Relaxed point defects in SiPN3 (Cc)

Each is one defect in a periodic cell, named by the atoms that it adds and removes. Nearby atoms may have rearranged, and its site needn't be the most stable one. Unless it was free, the lattice is the bulk crystal's, which may come from another functional.

One Si vacancy (N48P16Si15), relaxed in r2SCAN+rVV10:
79
Lattice="0 10.476 0 9.108 -5.238 0.0687 -0.0218 15.7141 -9.3313" pbc="T T T"
N 2.845 17.816 -8.802
N 2.522 23.018 -8.753
N 7.122 15.127 -8.723
N 1.936 20.289 -8.674
N 7.141 20.353 -8.71
N 6.485 12.408 -8.604
N 6.437 17.658 -8.612
N 1.958 15.102 -8.474
N 4.486 14.358 -8.283
N 9.009 16.991 -8.246
N 4.501 19.798 -8.183
P 3.071 19.221 -8.07
P 7.723 11.363 -7.996
P 7.548 16.591 -7.989
Si 1.451 21.809 -7.979
P 3.084 13.883 -7.932
Si 6.057 13.951 -7.95
N 1.668 16.237 -7.855
Si 6.021 19.246 -7.933
N 2.041 16.232 -6.501
N 2.537 18.931 -6.467
N 7.159 11.085 -6.368
N 2.597 13.631 -6.381
N 7.111 16.329 -6.386
N 6.496 8.556 -6.274
N 1.935 11.151 -6.316
N 6.478 13.798 -6.277
N 9.02 14.465 -5.952
N 4.47 17.104 -5.99
N 9.034 9.206 -5.927
N 4.502 11.813 -5.946
P 3.01 17.506 -5.781
Si 1.465 9.603 -5.659
P 7.58 9.635 -5.653
P 3.047 12.176 -5.656
Si 1.481 14.777 -5.656
P 7.571 14.875 -5.657
Si 6.025 7.012 -5.615
Si 6.058 12.225 -5.619
N 2.534 7.246 -4.16
N 2.596 12.472 -4.072
N 7.153 4.635 -4.048
N 1.923 9.786 -3.985
N 7.133 9.862 -4.045
N 1.96 15.025 -4.022
N 6.486 7.154 -3.946
N 6.506 12.4 -3.95
N 4.512 3.879 -3.669
N 9.042 1.231 -3.635
N 9.05 6.498 -3.567
N 4.475 9.069 -3.649
P 3.012 8.708 -3.38
P 3.061 13.954 -3.378
Si 6.057 3.475 -3.284
Si 1.483 6.093 -3.345
P 7.591 6.095 -3.315
Si 6.033 8.71 -3.28
Si 1.495 11.342 -3.279
P 7.589 11.321 -3.329
N 2.61 3.277 -1.793
N 7.178 0.626 -1.716
N 7.142 5.866 -1.709
N 1.931 5.974 -1.671
N 2.578 8.514 -1.742
N 6.544 3.334 -1.623
N 6.491 8.573 -1.613
N 1.982 11.232 -1.607
N 4.542 1.41 -1.463
N 9.055 -1.255 -1.256
N 4.479 6.646 -1.279
N 9.081 4.063 -1.177
P 7.601 -0.837 -0.994
P 3.122 1.844 -1.019
Si 6.06 1.783 -0.968
Si 1.505 4.401 -1.001
P 7.598 4.417 -0.958
P 3.021 7.046 -1.033
Si 6.044 7.016 -0.927
Si 1.514 9.719 -0.94
